Relaxed structures from a DFT study of the aqueous cleavage of the Si-F bond of Si(OH)2F-F by OH⁻; 3 further explicit waters

They can include metastable forms and fragments. Learned potentials proposed many of the starting structures.

The reactants' complex (2 F, 9 H, 6 O and 1 Si atoms, charge -1, singlet), relaxed in B3LYP-D4 in a continuum of water:
18
pbc="F F F"
O 1.075 -1.451 -1.29
Si 0.834 -1.833 0.274
O 0.763 -0.663 1.315
F -0.494 -2.771 0.33
F 1.986 -2.927 0.603
O 0.444 1.086 -1.847
O -1.606 0.489 1.611
O -2.191 0.929 -1.015
O 1.598 1.756 0.589
H 0.848 -0.514 -1.562
H -0.516 1.081 -1.611
H 0.886 1.471 -1.053
H -2.194 -0.14 2.055
H -0.72 0.024 1.547
H -2.043 0.734 -0.053
H -2.585 0.121 -1.377
H 2.566 1.769 0.577
H 1.35 0.838 0.906

The products' complex (2 F, 9 H, 6 O and 1 Si atoms, charge -1, singlet), relaxed in B3LYP-D4 in a continuum of water:
18
pbc="F F F"
O -0.588 1.552 0.852
Si 0.542 1.755 -0.286
O -0.029 1.8 -1.805
F 1.128 3.249 -0.081
F -0.832 -0.731 1.869
O -1.354 -0.41 -2.493
O 1.749 -0.89 1.991
O 1.771 0.701 -0.156
O -1.047 -2.059 -0.357
H -0.719 0.641 1.28
H -0.537 0.995 -2.11
H -2.305 -0.248 -2.586
H 2.065 -0.482 2.811
H 0.752 -0.889 2.059
H 1.85 0.144 0.669
H -0.963 -1.568 0.509
H -0.213 -2.542 -0.454
H -1.269 -1.018 -1.71

An intermediate (2 F, 9 H, 6 O and 1 Si atoms, charge -1, singlet), relaxed in B3LYP-D4 in a continuum of water:
18
pbc="F F F"
O 0.661 0.97 -1.563
Si 0.617 -0.681 -1.244
O 0.895 -1.231 0.324
F -1.047 -0.542 -0.877
F 2.311 -0.818 -1.607
O 0.231 -1.767 -2.458
O -0.543 2.823 0.166
O -2.209 0.79 1.25
O -0.189 -0.439 2.712
H 1.539 1.283 -1.823
H 1.825 -1.445 0.488
H 1.006 -2.098 -2.933
H -0.098 2.209 -0.459
H -1.177 2.238 0.633
H -1.963 0.305 0.437
H -1.592 0.406 1.913
H -0.469 -1.241 3.179
H 0.201 -0.762 1.862

An intermediate (2 F, 9 H, 6 O and 1 Si atoms, charge -1, singlet), relaxed in B3LYP-D4 in a continuum of water:
18
pbc="F F F"
O -0.755 0.915 2.459
Si 0.558 0.995 1.442
O 1.333 -0.33 0.887
F 0.966 2.434 0.768
F 1.652 1.245 2.706
O 0.498 -1.635 -1.184
O -1.83 -1.457 -0.13
O -0.761 0.943 0.05
O 0.314 0.643 -2.342
H -0.517 0.93 3.398
H 1.012 -0.856 0.071
H 0.996 -2.425 -1.436
H -0.952 -1.687 -0.604
H -2.523 -1.536 -0.802
H -0.362 0.986 -0.874
H -1.304 0.094 0.041
H 1.187 1.053 -2.433
H 0.488 -0.312 -2.018
